Relaxed structures from a DFT study of interstitial N at the coincidence interface of NiAl(110) with bcc Ta(110)

They can include metastable forms and reference structures, such as a clean host or a free molecule. Learned potentials proposed many of the starting structures, and made any amorphous part.

A slab (Al48NNi48Ta36), relaxed in r2SCAN with the first 21 atoms held:
133
Lattice="8.5906 0 0 2.8635 8.0993 0 0 0 36.48" pbc="T T F"
Ta 1.503 1.775 13.38
Ta 4.367 1.775 13.38
Ta 7.23 1.775 13.38
Ta 3.086 4.408 13.448
Ta 5.95 4.408 13.448
Ta 8.814 4.408 13.448
Ta 4.67 7.041 13.38
Ta 7.533 7.041 13.38
Ta 10.397 7.041 13.38
Ni 1.654 0.359 15.676
Ni 4.518 0.359 15.676
Ni 7.381 0.359 15.676
Al 3.048 2.416 15.734
Al 5.911 2.416 15.734
Al 8.775 2.416 15.734
Ni 1.654 4.408 15.704
Ni 4.518 4.408 15.704
Ni 7.382 4.408 15.704
Al 3.125 6.4 15.734
Al 5.989 6.4 15.734
Al 8.852 6.4 15.734
N 9.15 2.122 5.497
Ta 0.215 0.397 6.437
Ta 2.054 3.056 6.437
Ta 7.674 3.165 6.373
Ta 3.145 0.338 6.517
Ta 5.934 0.372 6.513
Ta 4.883 3.046 6.453
Ta 4.05 5.731 6.478
Ta 9.772 5.818 6.516
Ta 6.875 5.866 6.47
Ta 4.046 1.706 8.747
Ta 6.918 1.715 8.72
Ta 3.089 4.421 8.735
Ta 5.939 4.417 8.691
Ta 8.808 4.409 8.694
Ta 4.984 7.104 8.738
Ta 1.187 1.706 8.782
Ta 7.85 7.118 8.754
Ta 10.707 7.109 8.76
Ta 2.168 3.077 11.048
Ta 5.029 3.081 11.044
Ta 7.89 3.082 11.029
Ta 4.007 5.74 11.05
Ta 6.875 5.734 11.046
Ta 9.731 5.734 11.042
Ta 0.225 0.359 11.098
Ta 3.087 0.357 11.106
Ta 5.96 0.361 11.104
Al 0.223 0.359 17.729
Al 3.087 0.359 17.728
Al 5.95 0.359 17.729
Ni 1.645 2.361 17.746
Ni 4.508 2.361 17.746
Ni 7.372 2.361 17.746
Al 3.087 4.408 17.749
Al 5.95 4.408 17.749
Al 8.814 4.408 17.75
Ni 4.528 6.456 17.746
Ni 7.392 6.456 17.746
Ni 10.255 6.456 17.746
Ni 1.655 0.359 19.766
Ni 4.518 0.359 19.766
Ni 7.382 0.359 19.766
Al 3.084 2.384 19.771
Al 5.947 2.384 19.771
Al 8.811 2.384 19.771
Ni 1.655 4.409 19.775
Ni 4.519 4.409 19.775
Ni 7.382 4.409 19.775
Al 3.09 6.433 19.771
Al 5.953 6.433 19.771
Al 8.816 6.433 19.771
Al 0.223 0.359 21.793
Al 3.087 0.359 21.793
Al 5.95 0.359 21.793
Ni 1.654 2.38 21.796
Ni 4.518 2.38 21.796
Ni 7.381 2.38 21.796
Al 3.087 4.409 21.798
Al 5.95 4.409 21.798
Al 8.814 4.409 21.798
Ni 4.519 6.438 21.796
Ni 7.382 6.438 21.796
Ni 10.246 6.438 21.795
Ni 1.655 0.359 23.816
Ni 4.518 0.359 23.816
Ni 7.382 0.359 23.816
Al 3.087 2.385 23.823
Al 5.95 2.385 23.823
Al 8.814 2.385 23.823
Ni 1.655 4.409 23.824
Ni 4.518 4.409 23.824
Ni 7.382 4.409 23.824
Al 3.087 6.434 23.823
Al 5.95 6.434 23.823
Al 8.814 6.434 23.823
Al 0.223 0.36 25.84
Al 3.087 0.36 25.84
Al 5.95 0.36 25.84
Al 3.087 4.409 25.843
Al 5.95 4.409 25.843
Al 8.814 4.409 25.843
Ni 1.655 2.384 25.86
Ni 4.519 2.384 25.86
Ni 7.382 2.384 25.86
Ni 4.519 6.434 25.86
Ni 7.382 6.434 25.86
Ni 10.246 6.434 25.86
Ni 1.655 0.36 27.851
Ni 4.519 0.36 27.851
Ni 7.382 0.36 27.851
Al 3.087 2.384 27.878
Al 5.95 2.384 27.878
Al 8.814 2.384 27.878
Ni 1.655 4.409 27.855
Ni 4.519 4.409 27.855
Ni 7.382 4.409 27.855
Al 3.087 6.435 27.878
Al 5.95 6.435 27.878
Al 8.814 6.435 27.878
Ni 1.655 2.385 29.791
Ni 4.518 2.385 29.791
Ni 7.382 2.385 29.791
Ni 4.519 6.434 29.791
Ni 7.382 6.434 29.791
Ni 10.246 6.434 29.791
Al 0.223 0.36 29.973
Al 3.087 0.36 29.973
Al 5.95 0.36 29.973
Al 3.087 4.41 29.974
Al 5.95 4.41 29.974
Al 8.814 4.41 29.974

A slab (Al48NNi48Ta36), relaxed in r2SCAN with the first 21 atoms held:
133
Lattice="8.5906 0 0 2.8635 8.0993 0 0 0 36.48" pbc="T T F"
Ta 1.503 1.775 13.38
Ta 4.367 1.775 13.38
Ta 7.23 1.775 13.38
Ta 3.086 4.408 13.448
Ta 5.95 4.408 13.448
Ta 8.814 4.408 13.448
Ta 4.67 7.041 13.38
Ta 7.533 7.041 13.38
Ta 10.397 7.041 13.38
Ni 1.654 0.359 15.676
Ni 4.518 0.359 15.676
Ni 7.381 0.359 15.676
Al 3.048 2.416 15.734
Al 5.911 2.416 15.734
Al 8.775 2.416 15.734
Ni 1.654 4.408 15.704
Ni 4.518 4.408 15.704
Ni 7.382 4.408 15.704
Al 3.125 6.4 15.734
Al 5.989 6.4 15.734
Al 8.852 6.4 15.734
Ta 0.223 0.359 6.505
Ta 3.086 0.359 6.505
Ta 5.95 0.359 6.505
Ta 2.13 3.047 6.504
Ta 4.994 3.047 6.504
Ta 7.857 3.047 6.504
Ta 4.043 5.769 6.504
Ta 6.906 5.769 6.504
Ta 9.77 5.77 6.504
Ta 1.19 1.706 8.745
Ta 4.053 1.706 8.745
Ta 6.917 1.706 8.745
Ta 3.086 4.408 8.726
Ta 5.95 4.408 8.727
Ta 8.814 4.408 8.727
Ta 4.983 7.111 8.745
Ta 7.846 7.111 8.745
Ta 10.71 7.111 8.745
Ta 2.167 3.079 11.049
Ta 5.031 3.079 11.049
Ta 7.894 3.079 11.049
Ta 4.006 5.737 11.049
Ta 6.869 5.737 11.049
Ta 9.733 5.737 11.049
Ta 0.223 0.358 11.101
Ta 3.087 0.359 11.101
Ta 5.95 0.358 11.101
Al 0.223 0.358 17.729
Al 3.087 0.358 17.728
Al 5.95 0.358 17.728
Ni 1.645 2.36 17.745
Ni 4.508 2.36 17.745
Ni 7.372 2.36 17.748
Al 3.086 4.408 17.749
Al 5.95 4.408 17.749
Al 8.814 4.407 17.748
Ni 4.528 6.455 17.746
Ni 7.391 6.455 17.746
Ni 10.256 6.455 17.745
Ni 1.655 0.357 19.766
Ni 4.517 0.357 19.766
Ni 7.381 0.357 19.765
Al 3.084 2.383 19.77
Al 5.946 2.383 19.77
Al 8.811 2.382 19.77
Ni 1.655 4.407 19.774
Ni 4.518 4.408 19.774
Ni 7.382 4.407 19.773
Al 3.089 6.432 19.772
Al 5.952 6.431 19.773
Al 8.816 6.432 19.77
Al 0.221 0.356 21.793
Al 3.09 0.355 21.794
Al 5.948 0.358 21.792
Ni 1.655 2.375 21.794
Ni 4.517 2.381 21.794
Ni 7.381 2.378 21.792
Al 3.083 4.409 21.799
Al 5.952 4.408 21.798
Al 8.815 4.406 21.797
Ni 4.519 6.436 21.798
Ni 7.387 6.431 21.796
Ni 10.241 6.44 21.796
Ni 1.657 0.355 23.814
Ni 4.526 0.366 23.821
Ni 7.371 0.36 23.822
Al 3.086 2.382 23.817
Al 5.949 2.388 23.814
Al 8.814 2.377 23.814
Ni 1.646 4.397 23.83
Ni 4.516 4.409 23.821
Ni 7.392 4.403 23.83
Al 3.071 6.429 23.822
Al 5.965 6.432 23.822
Al 8.813 6.431 23.832
Al 0.212 0.351 25.831
Al 3.096 0.358 25.837
Ni 1.65 2.369 25.845
Ni 4.522 2.393 25.845
Ni 7.382 2.381 25.832
Al 3.077 4.405 25.84
Al 5.96 4.412 25.834
Ni 4.518 6.432 25.808
Al 5.95 0.358 25.863
Al 8.813 4.405 25.866
Ni 7.406 6.436 25.89
Ni 10.221 6.427 25.89
Ni 1.644 0.394 27.823
Ni 4.528 4.37 27.828
Al 3.126 6.43 27.813
Al 5.911 6.433 27.813
Ni 4.524 0.351 27.882
Ni 7.385 0.363 27.884
Al 3.086 2.381 27.87
Al 5.958 2.366 27.856
Al 8.805 2.396 27.856
Ni 1.649 4.412 27.886
Ni 7.378 4.399 27.888
Al 8.813 6.431 27.983
Ni 4.556 2.299 29.789
Ni 7.382 2.382 29.804
Ni 1.617 2.465 29.789
Ni 4.518 6.431 29.765
Ni 7.013 6.432 29.857
Ni 10.614 6.429 29.856
Al 5.967 0.28 29.99
Al 0.289 0.429 29.987
Al 3 0.429 29.97
Al 3.172 4.333 29.972
Al 5.883 4.333 29.989
Al 8.796 4.484 29.991
N 8.813 6.432 30.254
